Relaxed point defects in SbTe3O13H3 (R3m)

Each is one defect in a periodic cell, named by the atoms that it adds and removes. Nearby atoms may have rearranged, and its site needn't be the most stable one. Unless it was free, the lattice is the bulk crystal's, which may come from another functional.

O in place of one H atom (H11O53Sb4Te12, charge -1), loosely relaxed in r2SCAN:
80
Lattice="-7.1226 -4.1122 5.8581 0 8.2245 5.8581 -7.1226 4.1122 -5.8581" pbc="T T T"
O -7.143 5.756 -2.589
O -8.526 3.333 -2.542
O -5.777 3.337 -2.516
O -7.15 1.696 -1.064
O -9.204 5.363 -1.097
O -5.057 5.363 -1.089
H -7.162 3.144 -0.309
H -7.976 4.589 -0.334
H -6.329 4.569 -0.297
Sb -7.128 0.022 0.019
O -7.162 4.103 0.029
Sb -10.645 6.16 0.011
Sb -3.702 6.23 0.079
O -12.805 0.797 1.035
O -1.442 0.809 1.031
O -8.583 0.899 1.001
O -5.725 0.865 1.091
O -10.559 4.506 1.071
O -3.833 4.573 1.109
O -9.224 6.991 1.078
O -5.104 7.067 1.102
O -7.122 10.674 1.056
O -3.57 0.44 2.515
O -12.027 2.849 2.529
O -2.238 2.867 2.495
O -10.706 0.432 2.603
O -5.02 2.871 2.636
O -7.136 6.617 2.641
O -8.537 9.043 2.555
O -5.738 9.055 2.609
O -9.253 2.865 2.72
Te -8.887 0.991 2.83
Te -12.489 1.042 2.875
Te -5.343 1.009 2.934
Te -1.797 1.049 2.86
Te -10.673 4.123 2.911
Te -3.615 4.118 2.921
Te -8.92 7.21 2.922
Te -7.146 10.299 2.901
Te -5.358 7.22 2.961
O -8.56 -0.853 3.181
O -5.729 -0.824 3.339
O -12.08 5.361 3.3
O -2.197 5.358 3.282
O -10.702 7.772 3.328
O -3.568 7.78 3.349
O -7.127 1.533 3.362
O -9.313 5.392 3.391
O -4.958 5.4 3.433
O -7.117 -2.499 4.751
O -4.927 1.202 4.784
O -3.522 3.74 4.81
O -10.738 3.755 4.81
O -1.452 7.343 4.784
O -12.808 7.358 4.767
O -8.595 7.426 4.81
O -5.657 7.434 4.84
O -9.133 1.222 4.941
H -11.535 6.668 5.544
O -8.699 0.143 5.615
H -10.706 5.239 5.576
H -3.529 5.191 5.579
H -4.346 6.623 5.628
H -2.699 6.624 5.567
H -9.881 6.671 5.577
Sb -0.005 8.209 5.845
H -6.164 0.475 5.911
O -3.516 6.144 5.932
O -10.712 6.197 5.906
H -6.708 -0.961 5.997
O -6.651 -0.128 6.51
O -9.341 2.913 6.932
O -4.973 2.858 6.905
O -7.105 6.583 6.915
O -7.137 2.495 8.384
O -8.509 4.897 8.384
O -5.719 4.904 8.361
Te -5.354 3.071 8.732
Te -8.916 3.077 8.752
Te -7.114 6.151 8.757

O in place of one H atom (H11O53Sb4Te12, charge +2, atomic moments summing to 0.8 μB), loosely relaxed in r2SCAN:
80
Lattice="-7.1226 -4.1122 5.8581 0 8.2245 5.8581 -7.1226 4.1122 -5.8581" pbc="T T T"
Te -7.116 2.036 -2.885
O -7.11 5.764 -2.615
O -8.493 3.327 -2.518
O -5.754 3.323 -2.47
O -9.191 5.368 -1.084
O -5.049 5.385 -1.077
O -7.143 1.694 -1
H -7.931 4.595 -0.253
H -7.114 3.174 -0.211
H -6.294 4.598 -0.248
O -7.114 4.131 0.105
Sb -10.524 6.233 0.067
Sb -3.669 6.236 0.051
Sb -7.094 12.155 0.074
O -5.68 0.815 1.037
O -1.425 0.755 1.035
O -10.574 4.536 1.045
O -3.642 4.54 1.048
O -12.765 0.691 1.059
O -8.525 0.789 1.117
O -5.076 7.036 1.112
O -9.132 7.055 1.104
O -7.119 10.535 1.107
O -12.021 2.818 2.433
O -2.195 2.833 2.439
O -10.653 0.396 2.648
O -9.248 2.858 2.613
O -4.974 2.857 2.578
O -3.565 0.414 2.657
O -7.117 6.579 2.673
O -8.531 9.03 2.675
O -5.701 9.03 2.681
Te -5.342 1.012 2.842
Te -12.454 1.014 2.895
Te -8.883 1.021 2.923
Te -1.758 1.028 2.885
Te -10.687 4.105 2.883
Te -3.551 4.113 2.884
Te -8.89 7.189 2.97
Te -5.341 7.186 2.97
O -12.13 5.326 3.223
O -2.108 5.337 3.218
O -10.694 7.736 3.345
O -5.724 -0.8 3.371
O -7.097 1.582 3.409
O -9.33 5.365 3.374
O -4.913 5.357 3.383
O -3.548 7.735 3.403
O -8.457 -0.79 3.46
O -7.198 -2.509 4.844
O -9.279 1.293 4.821
O -5.004 1.35 4.827
O -10.765 3.738 4.772
O -3.472 3.729 4.774
O -12.81 7.318 4.773
O -1.405 7.313 4.782
O -5.659 7.359 4.849
O -8.603 7.374 4.855
H -5.761 1.883 5.143
H -8.014 -2.096 5.193
H -10.696 5.199 5.601
H -3.526 5.199 5.594
H -11.509 6.618 5.602
H -9.87 6.618 5.646
H -4.353 6.617 5.643
H -2.712 6.618 5.6
Sb -7.125 8.215 5.854
O -10.7 6.14 5.96
O -3.524 6.14 5.956
O -7.147 -0.017 6.056
O -8.089 0.64 6.349
O -4.929 2.931 6.889
O -9.338 2.984 6.917
O -7.122 6.561 6.912
O -7.122 2.57 8.288
O -5.701 4.944 8.526
O -8.538 4.959 8.477
Te -5.336 3.068 8.74
Te -7.107 6.185 8.72
Te -8.908 3.094 8.752

O in place of one Te atom (H12O53Sb4Te11, charge +2), loosely relaxed in r2SCAN:
80
Lattice="-7.1226 -4.1122 5.8581 0 8.2245 5.8581 -7.1226 4.1122 -5.8581" pbc="T T T"
Te -7.052 2.055 -2.919
Te -5.572 5.309 -2.799
O -8.452 3.293 -2.507
O -5.707 3.42 -2.422
O -7.306 5.814 -2.402
O -9.379 5.207 -1.081
O -7.135 1.66 -1.02
O -5.204 5.45 -0.942
H -7.215 3.111 -0.214
H -8.112 4.498 -0.241
H -6.478 4.573 -0.112
Sb -14.182 -0.009 0.033
Sb -3.672 6.262 0.093
O -7.293 4.052 0.15
O -5.654 0.782 1.036
O -3.589 4.542 1.042
O -9.224 6.94 1.044
O -1.362 0.787 1.096
O -10.782 4.516 1.113
O -5.06 7.13 1.107
O -6.935 10.687 1.102
O -8.392 0.811 1.228
O -12.751 0.885 1.201
O -3.55 0.274 2.492
O -4.989 2.827 2.532
O -2.28 2.765 2.458
O -8.415 9.019 2.499
O -8.237 0.771 2.553
O -9.691 2.627 2.62
O -7.095 6.595 2.63
O -12.331 3.019 2.682
O -5.611 9.064 2.757
Te -5.257 0.971 2.85
Te -1.844 0.97 2.904
Te -3.564 4.091 2.877
Te -8.875 7.202 2.879
Te -10.824 4.21 2.975
Te -5.307 7.182 2.958
O -7.195 1.528 3.132
O -8.479 -0.812 3.321
O -10.253 1.494 3.294
O -4.948 5.331 3.29
O -2.124 5.299 3.304
O -9.318 5.359 3.321
O -10.64 7.815 3.299
O -5.795 -0.778 3.353
O -12.128 5.476 3.444
O -3.514 7.692 3.387
O -9.628 1.289 4.559
O -5.074 1.252 4.746
O -7.096 -2.443 4.815
O -3.537 3.691 4.76
O -10.755 3.805 4.85
O -5.578 7.267 4.839
O -1.356 7.318 4.814
O -8.557 7.438 4.793
O -12.7 7.538 4.8
H -7.918 0.32 5.333
H -7.065 -1.02 5.548
H -6.314 0.458 5.525
H -3.383 5.1 5.575
H -2.54 6.533 5.601
H -11.441 6.732 5.608
H -9.799 6.678 5.606
H -10.674 5.283 5.654
H -4.175 6.522 5.68
O -7.144 -0.039 5.827
Sb -7.002 8.142 5.793
Sb -3.592 2.048 5.87
O -3.352 6.038 5.962
O -10.637 6.242 5.965
O -9.251 2.852 6.933
O -4.985 2.905 6.927
O -7.219 6.581 6.934
O -7.08 2.556 8.394
O -5.664 4.985 8.357
O -8.527 4.899 8.46
Te -8.867 3.034 8.785
Te -5.314 3.164 8.761
Te -7.11 6.126 8.758

O in place of one Te atom (H12O53Sb4Te11, charge +4, atomic moments summing to 1.7 μB), loosely relaxed in r2SCAN:
80
Lattice="-7.1226 -4.1122 5.8581 0 8.2245 5.8581 -7.1226 4.1122 -5.8581" pbc="T T T"
Te -5.363 5.099 -2.967
O -8.454 3.36 -2.581
O -5.686 3.277 -2.531
O -7.057 5.801 -2.524
O -4.867 5.212 -1.121
O -9.177 5.291 -1.108
O -7.168 1.702 -1.043
H -7.876 4.583 -0.286
H -7.085 3.144 -0.234
H -6.241 4.529 -0.196
Sb -10.551 6.12 0.029
O -10.242 0.82 0.113
O -7.085 4.094 0.104
Sb -3.754 6.305 0.097
O -12.798 0.831 1.034
O -1.314 0.931 1.023
O -7.062 10.668 1.023
O -3.577 4.579 1.055
O -9.136 6.906 1.14
O -5.276 6.873 1.142
O -6.084 1.107 1.239
O -10.43 4.474 1.219
O -10.09 1.174 1.282
O -10.611 0.238 2.242
O -3.47 0.503 2.337
O -11.77 2.706 2.457
O -2.125 2.908 2.482
O -8.549 9.056 2.542
O -4.998 2.838 2.708
O -5.761 8.985 2.653
Te -5.182 0.951 2.924
Te -1.709 1.083 2.856
Te -3.531 4.126 2.921
Te -7.127 10.279 2.865
O -5.432 -0.954 3.025
O -7.179 6.579 2.987
Te -5.357 7.153 3
Te -8.957 7.251 2.977
Te -10.77 4.227 3.067
O -12.27 5.349 3.189
O -2.161 5.424 3.264
O -10.752 7.811 3.278
O -3.591 7.815 3.29
O -9.17 2.788 3.411
O -4.926 5.341 3.441
O -7.958 -0.16 3.627
O -9.424 5.472 3.625
O -7.234 0.921 3.705
O -9.343 1.961 4.405
O -1.44 7.421 4.748
O -12.831 7.455 4.663
O -6.987 -2.381 4.763
O -4.855 1.035 4.816
O -3.415 3.677 4.794
O -11.146 3.868 4.921
O -5.509 7.367 4.936
O -8.687 7.62 4.928
H -3.324 5.055 5.609
H -2.527 6.505 5.599
H -11.656 6.736 5.571
H -11.012 5.244 5.737
H -6.746 -1.151 5.756
H -5.868 0.281 5.766
H -4.135 6.462 5.774
H -10.054 6.559 5.832
Sb -6.985 8.227 5.774
O -3.296 5.993 6.005
O -10.948 6.202 6.058
O -6.475 -0.338 6.304
H -7.219 0.11 6.744
O -4.946 2.791 6.838
O -9.373 3.048 6.871
O -7.544 6.864 7.059
O -5.772 4.9 8.114
O -7.185 2.59 8.233
O -8.559 5.075 8.516
Te -5.393 3.097 8.639
Te -8.936 3.162 8.728
Te -7.003 6.162 8.744
Sb -7.115 4.096 11.674

O in place of one Te atom (H12O53Sb4Te11, charge -2), loosely relaxed in r2SCAN:
80
Lattice="-7.1226 -4.1122 5.8581 0 8.2245 5.8581 -7.1226 4.1122 -5.8581" pbc="T T T"
Te -8.921 5.015 -2.836
O -5.558 3.369 -2.687
O -8.389 3.21 -2.43
O -7.17 5.587 -2.332
O -6.823 1.639 -1.124
O -4.908 5.298 -1.097
O -9.274 5.212 -0.951
H -6.924 3.073 -0.285
H -6.129 4.53 -0.317
H -7.772 4.48 -0.202
Sb -0.026 0.016 0.042
O -6.925 4.025 0.07
O -8.188 1.254 0.957
O -4.956 6.862 1.05
O -7.01 10.66 1.041
O -5.48 0.598 1.071
O -12.943 1.009 1.098
O -10.881 4.527 1.131
O -3.485 4.468 1.084
O -9.255 6.974 1.073
O -1.495 0.657 1.184
O -10.695 1.481 2.088
O -8.011 0.967 2.351
O -4.804 2.767 2.473
O -8.359 8.992 2.538
O -5.604 8.957 2.49
O -2.116 2.744 2.643
O -7.104 6.541 2.554
O -3.559 0.237 2.765
O -9.946 2.468 2.759
Te -5.316 0.979 2.925
Te -12.517 1.208 2.907
O -7.086 1.885 2.905
O -12.528 3.148 2.872
Te -3.485 4.048 2.896
Te -5.297 7.094 2.878
Te -1.738 7.118 2.945
Te -8.882 7.189 2.908
Te -6.949 10.264 2.877
Te -7.414 -1.957 3.012
Te -10.911 4.188 3.002
O -9.33 5.329 3.281
O -4.918 5.267 3.328
O -10.631 7.903 3.324
O -8.876 -1.01 3.386
O -2.092 5.276 3.375
O -3.541 7.63 3.394
O -5.985 -0.692 3.497
O -12.034 5.595 3.499
O -9.189 1.289 4.791
O -5.08 1.36 4.795
O -3.514 3.703 4.804
O -5.654 7.255 4.767
O -8.539 7.422 4.787
O -7.25 -2.495 4.862
O -10.712 3.816 4.894
O -1.442 7.3 4.852
O -12.726 7.546 4.858
H -8.533 0.773 5.369
H -3.506 5.124 5.558
H -10.671 5.224 5.619
H -4.328 6.551 5.588
H -2.681 6.569 5.589
H -11.464 6.688 5.586
H -9.82 6.652 5.629
H -7.363 -0.868 5.832
Sb -10.56 2.019 5.847
H -6.537 0.436 5.858
Sb -3.612 2.048 5.904
O -3.509 6.076 5.926
Sb -6.999 8.181 5.86
O -10.658 6.198 5.95
O -7.368 0.045 6.175
O -9.211 2.825 6.99
O -4.964 3.006 6.977
O -7.259 6.62 6.97
O -8.509 4.775 8.372
O -7.053 2.485 8.526
O -5.816 5.076 8.478
Te -5.341 3.285 8.807

O in place of one Te atom (H12O53Sb4Te11, charge -4), loosely relaxed in r2SCAN:
80
Lattice="-7.1226 -4.1122 5.8581 0 8.2245 5.8581 -7.1226 4.1122 -5.8581" pbc="T T T"
Te -8.841 5.072 -2.844
O -5.66 3.27 -2.567
O -7.068 5.603 -2.461
O -8.44 3.246 -2.387
O -6.911 1.601 -1.076
O -5.018 5.31 -1.028
O -9.203 5.365 -0.977
H -5.996 4.708 -0.404
H -6.896 3.223 -0.167
H -7.715 4.599 -0.125
O -6.853 4.174 0.11
Sb -7.15 12.292 0.055
O -8.203 1.215 1.041
O -10.947 4.619 1.031
O -5.46 0.576 1.068
O -12.948 0.908 1.058
O -3.471 4.497 1.059
O -4.998 6.893 1.077
O -9.278 7.035 1.115
O -7.08 10.622 1.086
O -1.516 0.644 1.163
O -8.011 0.955 2.428
O -4.784 2.775 2.418
O -10.668 0.576 2.451
O -9.335 3.068 2.495
O -5.681 8.948 2.538
O -2.082 2.797 2.599
O -7.153 6.599 2.597
O -8.466 9.053 2.569
O -12.25 2.971 2.691
O -3.51 0.309 2.782
Te -12.331 1.038 2.838
Te -5.282 0.977 2.92
O -7.039 1.867 2.949
Te -10.707 4.111 2.871
Te -3.488 4.062 2.86
Te -5.345 7.107 2.904
Te -1.76 7.143 2.931
Te -7.023 10.264 2.942
Te -7.348 -1.982 3.043
Te -8.939 7.255 2.97
O -4.944 5.267 3.295
O -12.03 5.474 3.337
O -2.118 5.306 3.354
O -9.388 5.51 3.433
O -3.573 7.64 3.403
O -10.704 7.943 3.352
O -8.766 -1.015 3.507
O -5.883 -0.727 3.487
O -9.239 1.409 4.744
O -5.063 1.435 4.759
O -3.512 3.752 4.778
O -5.676 7.233 4.801
O -1.47 7.296 4.841
O -12.809 7.364 4.828
O -8.576 7.51 4.842
O -7.179 -2.555 4.87
O -10.799 3.803 4.859
H -8.615 0.846 5.268
H -10.761 5.016 5.502
H -3.533 5.157 5.525
H -11.548 6.534 5.605
H -4.37 6.581 5.565
H -2.711 6.602 5.558
H -9.937 6.505 5.708
H -7.377 -0.852 5.824
Sb -10.632 2.052 5.827
H -6.53 0.434 5.879
Sb -3.597 2.11 5.891
O -3.539 6.108 5.902
Sb -7.032 8.181 5.901
O -10.762 6.015 5.952
O -7.383 0.063 6.155
O -4.97 3.092 6.935
O -9.287 2.88 6.986
O -7.237 6.596 6.998
O -8.54 4.806 8.4
O -7.095 2.466 8.451
O -5.84 5.006 8.501
Te -5.352 3.187 8.787

O in place of one Te atom (H12O53Sb4Te11, charge +1, atomic moments summing to 0.8 μB), loosely relaxed in r2SCAN:
80
Lattice="-7.1226 -4.1122 5.8581 0 8.2245 5.8581 -7.1226 4.1122 -5.8581" pbc="T T T"
Te -5.546 5.292 -2.803
O -8.44 3.286 -2.508
O -5.662 3.403 -2.457
O -7.282 5.771 -2.39
O -7.064 1.672 -1.064
O -9.356 5.22 -1.052
O -5.162 5.419 -0.948
H -7.226 3.091 -0.221
H -8.111 4.492 -0.238
H -6.476 4.547 -0.119
Sb -14.189 -0.011 0.045
O -7.292 4.034 0.145
Sb -3.635 6.247 0.081
O -5.581 0.684 1.028
O -3.533 4.539 1.043
O -9.245 6.951 1.046
O -1.385 0.762 1.116
O -8.331 1.06 1.081
O -10.787 4.518 1.113
O -5.033 7.084 1.112
O -6.929 10.677 1.092
O -12.749 0.888 1.197
O -8.023 0.75 2.417
O -4.922 2.833 2.49
O -2.223 2.774 2.501
O -8.411 9.022 2.494
O -3.579 0.287 2.579
O -9.649 2.632 2.615
O -7.104 6.595 2.586
O -12.316 3.007 2.695
O -5.607 9.042 2.696
Te -7.193 -2.066 2.945
Te -5.319 1.003 2.855
Te -1.851 0.96 2.927
Te -3.542 4.082 2.879
Te -1.75 7.131 2.942
Te -8.881 7.211 2.878
Te -7.033 10.275 2.928
O -7.154 1.729 3.016
Te -10.807 4.202 2.976
Te -5.322 7.167 2.963
O -10.168 1.473 3.269
O -4.94 5.32 3.289
O -2.112 5.287 3.328
O -9.308 5.359 3.311
O -10.649 7.834 3.292
O -5.889 -0.743 3.399
O -12.1 5.483 3.43
O -3.529 7.66 3.413
O -8.678 -1.008 3.549
O -9.562 1.307 4.55
O -5.09 1.279 4.764
O -3.543 3.699 4.769
O -5.657 7.26 4.836
O -1.368 7.302 4.835
O -8.571 7.437 4.773
O -12.707 7.513 4.812
O -7.082 -2.464 4.861
O -10.743 3.802 4.854
H -7.924 0.275 5.259
H -6.332 0.477 5.512
H -7.051 -1.02 5.568
H -3.438 5.121 5.571
H -10.665 5.292 5.648
H -2.592 6.555 5.605
H -11.448 6.733 5.59
H -9.8 6.696 5.582
H -4.234 6.548 5.679
O -7.161 -0.031 5.807
Sb -7.059 8.181 5.839
Sb -3.609 2.051 5.868
O -3.41 6.061 5.957
O -10.635 6.254 5.95
O -9.238 2.841 6.946
O -4.995 2.927 6.93
O -7.323 6.604 6.978
O -7.081 2.521 8.429
O -5.734 4.997 8.391
O -8.54 4.851 8.482
Te -5.324 3.181 8.766

O in place of one Te atom (H12O53Sb4Te11, charge -1, atomic moments summing to 0.8 μB), loosely relaxed in r2SCAN:
80
Lattice="-7.1226 -4.1122 5.8581 0 8.2245 5.8581 -7.1226 4.1122 -5.8581" pbc="T T T"
Te -8.918 5.025 -2.85
O -5.571 3.367 -2.692
O -8.407 3.217 -2.457
O -7.172 5.593 -2.337
O -6.869 1.65 -1.113
O -4.885 5.292 -1.11
O -9.276 5.207 -0.968
H -6.93 3.084 -0.295
H -6.126 4.533 -0.305
H -7.768 4.496 -0.204
Sb -0.028 0.022 0.036
Sb -10.719 6.151 0.038
O -6.927 4.032 0.071
O -8.242 1.148 1.013
O -4.955 6.872 1.047
O -7.021 10.666 1.036
O -5.505 0.599 1.074
O -12.951 1.015 1.083
O -10.864 4.515 1.128
O -3.488 4.488 1.092
O -9.248 6.967 1.069
O -1.493 0.689 1.164
O -10.699 1.447 2.093
O -8.038 0.882 2.396
O -4.841 2.794 2.478
O -8.37 8.984 2.545
O -5.615 8.965 2.503
O -2.137 2.75 2.632
O -7.1 6.532 2.551
O -3.566 0.253 2.738
O -9.956 2.428 2.781
Te -5.312 0.999 2.912
Te -12.524 1.205 2.901
O -7.127 1.816 2.934
O -12.521 3.136 2.851
Te -3.49 4.063 2.904
Te -5.3 7.102 2.872
Te -8.874 7.173 2.903
Te -1.761 7.152 2.95
Te -6.97 10.264 2.873
Te -7.259 -2.022 2.966
Te -10.906 4.168 2.996
O -8.856 -1.023 3.3
O -9.337 5.32 3.281
O -4.91 5.285 3.34
O -10.624 7.866 3.341
O -2.095 5.304 3.357
O -3.551 7.662 3.403
O -6.004 -0.682 3.507
O -12.068 5.559 3.499
O -7.267 -2.476 4.823
O -9.159 1.267 4.838
O -5.072 1.348 4.781
O -3.516 3.701 4.802
O -5.655 7.262 4.764
O -1.442 7.317 4.843
O -8.529 7.399 4.79
O -12.736 7.559 4.839
O -10.703 3.805 4.884
H -8.493 0.804 5.451
H -3.509 5.116 5.564
H -10.666 5.213 5.618
H -4.332 6.543 5.584
H -9.814 6.64 5.616
H -2.691 6.56 5.607
H -11.454 6.676 5.605
Sb -10.561 2.029 5.845
Sb -7.001 8.184 5.838
H -7.314 -0.838 5.875
H -6.506 0.481 5.883
O -3.517 6.068 5.931
O -10.648 6.186 5.953
O -7.334 0.081 6.199
O -9.236 2.912 6.991
O -4.957 2.971 6.977
O -7.242 6.608 6.971
O -8.571 4.876 8.447
O -5.746 5.055 8.447
O -7.074 2.577 8.479
Te -5.315 3.241 8.806

O in place of one Te atom (H12O53Sb4Te11, charge -3, atomic moments summing to 0.9 μB), loosely relaxed in r2SCAN:
80
Lattice="-7.1226 -4.1122 5.8581 0 8.2245 5.8581 -7.1226 4.1122 -5.8581" pbc="T T T"
Sb -7.145 4.096 -5.81
Te -8.877 5.036 -2.835
O -5.592 3.308 -2.627
O -8.398 3.226 -2.392
O -7.118 5.586 -2.4
O -6.853 1.6 -1.095
O -9.245 5.296 -0.965
O -5.009 5.311 -1.025
H -6.038 4.672 -0.363
H -6.899 3.193 -0.19
H -7.734 4.573 -0.158
O -6.878 4.144 0.104
O -8.193 1.225 0.99
O -5.465 0.561 1.068
O -12.932 0.927 1.094
O -3.455 4.491 1.059
O -10.947 4.61 1.07
O -4.975 6.883 1.066
O -9.272 7.027 1.087
O -7.046 10.641 1.079
O -1.508 0.627 1.18
O -8.01 0.977 2.37
O -4.772 2.76 2.419
O -10.639 0.889 2.48
O -9.638 2.807 2.512
O -5.636 8.944 2.519
O -2.093 2.762 2.614
O -7.123 6.566 2.564
O -8.411 9.015 2.574
O -3.534 0.266 2.788
O -12.398 3.043 2.752
Te -5.306 0.976 2.91
Te -12.422 1.118 2.896
O -7.063 1.89 2.886
Te -10.829 4.139 2.917
Te -3.475 4.053 2.865
Te -5.316 7.093 2.89
Te -1.756 7.138 2.939
Te -8.905 7.209 2.933
Te -6.979 10.251 2.923
Te -7.377 -1.963 3.05
O -4.926 5.255 3.291
O -2.093 5.29 3.344
O -9.345 5.389 3.296
O -12.043 5.53 3.395
O -3.56 7.619 3.426
O -10.663 7.894 3.354
O -8.813 -0.992 3.474
O -5.942 -0.697 3.51
O -9.195 1.406 4.769
O -5.08 1.431 4.758
O -3.502 3.738 4.777
O -5.672 7.214 4.784
O -1.444 7.281 4.847
O -12.775 7.437 4.841
O -8.548 7.422 4.811
O -7.209 -2.515 4.888
O -10.79 3.806 4.857
H -8.558 0.85 5.327
H -10.744 5.067 5.528
H -3.513 5.144 5.537
H -11.517 6.576 5.586
H -4.346 6.564 5.578
H -2.693 6.586 5.579
H -9.894 6.529 5.67
H -7.388 -0.822 5.825
H -6.546 0.473 5.848
Sb -10.608 2.046 5.824
Sb -3.61 2.102 5.886
O -10.728 6.06 5.937
O -3.52 6.091 5.916
Sb -7.013 8.161 5.883
O -7.391 0.098 6.146
O -9.284 2.891 6.992
O -4.959 3.089 6.951
O -7.259 6.602 7.005
O -8.538 4.806 8.423
O -7.082 2.496 8.457
O -5.824 5.051 8.517
Te -5.352 3.24 8.796

O in place of one Sb atom (H12O53Sb3Te12, charge +1, atomic moments summing to 1.7 μB), loosely relaxed in r2SCAN:
80
Lattice="-7.1226 -4.1122 5.8581 0 8.2245 5.8581 -7.1226 4.1122 -5.8581" pbc="T T T"
O -8.49 3.329 -3.026
O -5.686 3.323 -2.861
Te -8.864 5.19 -2.747
Te -5.355 5.201 -2.744
O -7.115 5.551 -2.028
O -7.109 1.765 -1.184
O -9.354 5.085 -0.953
O -4.913 5.137 -0.92
H -7.12 3.032 -0.261
Sb -7.123 0.069 -0.037
H -7.945 4.428 0.017
H -6.323 4.442 0.008
Sb -10.765 6.123 0.071
O -7.568 11.484 0.108
O -7.128 3.915 0.264
O -7.012 10.324 0.758
O -8.562 0.971 0.945
O -5.672 0.964 0.955
O -9.195 6.843 1.016
O -10.844 4.482 1.128
O -3.342 4.525 1.135
O -4.829 6.965 1.106
O -13.578 1.247 1.223
O -0.632 1.391 1.243
O -3.421 0.637 2.334
O -10.791 0.627 2.382
O -8.436 9.001 2.411
O -9.318 2.926 2.515
O -4.886 2.934 2.496
O -7.05 6.606 2.487
O -5.631 9.036 2.495
O -12.236 2.924 2.737
Te -7.093 -1.98 2.83
Te -8.907 1.093 2.803
Te -5.314 1.1 2.815
O -1.992 2.931 2.783
Te -7.072 10.244 2.782
Te -8.851 7.167 2.852
Te -5.283 7.191 2.906
Te -3.491 4.14 2.97
Te -10.714 4.155 2.981
Te -12.383 7.3 2.977
O -8.569 -0.742 3.117
O -5.616 -0.742 3.115
O -10.575 7.892 3.109
O -7.107 1.638 3.234
O -9.276 5.376 3.358
O -4.897 5.377 3.384
O -2.138 5.439 3.438
O -3.474 7.773 3.4
O -12.015 5.455 3.458
O -7.119 -2.346 4.641
O -9.252 1.188 4.68
O -4.956 1.243 4.686
O -8.5 7.479 4.696
O -10.681 3.672 4.816
O -3.565 3.705 4.848
O -5.646 7.451 4.765
O -12.553 7.693 4.788
H -7.1 -1.428 5.182
H -11.834 7.142 5.341
O -1.547 7.087 5.339
H -7.874 0.325 5.628
H -4.643 6.502 5.648
H -6.317 0.332 5.651
H -3.882 5.009 5.656
H -9.948 6.731 5.8
O -7.097 -0.195 5.907
Sb -10.566 2.016 5.856
H -10.866 5.479 5.889
O -3.951 5.925 6.112
O -10.826 6.427 6.097
H -3.067 6.352 6.063
O -9.073 2.838 6.842
O -7.134 6.61 6.834
O -5.092 2.825 6.968
O -5.78 4.927 8.266
O -8.534 4.933 8.438
Te -8.872 3.103 8.658
O -7.106 2.521 8.799

O in place of one Sb atom (H12O53Sb3Te12, charge +3, atomic moments summing to 1.7 μB), loosely relaxed in r2SCAN:
80
Lattice="-7.1226 -4.1122 5.8581 0 8.2245 5.8581 -7.1226 4.1122 -5.8581" pbc="T T T"
O -8.481 3.323 -3.059
Te -8.877 5.182 -2.803
Te -5.373 5.225 -2.686
O -5.738 3.359 -2.522
O -7.156 5.643 -2.084
O -7.244 1.724 -1.139
O -9.376 5.099 -1.006
O -4.95 5.302 -0.868
H -7.168 3.06 -0.219
H -7.988 4.464 -0.033
H -6.364 4.47 0.035
O -7.451 11.353 0.04
O -7.183 3.955 0.263
O -5.708 0.849 0.925
O -6.579 10.502 0.927
O -8.641 0.868 0.968
O -9.274 6.936 0.953
O -10.865 4.481 1.072
O -3.323 4.592 1.092
O -4.753 7.135 1.149
O -13.486 1.181 1.222
O -0.531 1.273 1.152
O -3.453 0.554 2.326
O -8.401 9.038 2.317
O -4.891 2.893 2.387
O -7.062 6.654 2.405
O -10.807 0.57 2.474
O -9.332 2.915 2.485
O -2.036 2.893 2.622
O -12.21 2.932 2.719
O -5.565 9.068 2.704
Te -8.938 1.085 2.814
Te -5.32 1.074 2.757
Te -8.855 7.214 2.767
Te -3.52 4.116 2.894
Te -10.711 4.162 2.918
Te -5.307 7.185 2.937
Te -7.037 10.254 2.852
O -5.643 -0.805 3.063
O -10.635 7.943 3.055
O -7.116 1.605 3.19
O -8.557 -0.743 3.26
O -4.944 5.339 3.288
O -9.292 5.415 3.253
O -2.129 5.379 3.408
O -12.018 5.47 3.42
O -3.492 7.675 3.553
O -5.012 1.203 4.646
O -8.593 7.474 4.642
O -6.857 -2.184 4.682
O -9.221 1.275 4.71
O -12.346 7.744 4.731
O -3.601 3.666 4.757
O -10.628 3.772 4.799
O -5.752 7.315 4.788
H -7.098 -0.796 5.468
H -7.972 0.589 5.502
H -6.341 0.633 5.508
O -1.406 6.685 5.548
H -3.903 4.961 5.606
H -10.641 5.254 5.627
H -4.761 6.425 5.646
H -9.751 6.616 5.558
H -11.364 6.728 5.6
Sb -7.2 8.249 5.797
O -7.141 0.139 5.861
Sb -3.664 1.997 5.857
Sb -10.568 2.116 5.871
O -10.575 6.201 5.953
O -4.132 5.797 6.144
H -3.342 6.241 6.497
O -7.359 6.551 6.821
O -5.164 2.782 6.877
O -9.062 2.965 6.881
O -5.896 4.884 8.181
Te -8.921 3.064 8.719
Te -5.296 3.153 8.717
Te -7.154 6.24 8.653
O -7.125 2.526 8.944
O -8.575 4.925 8.878
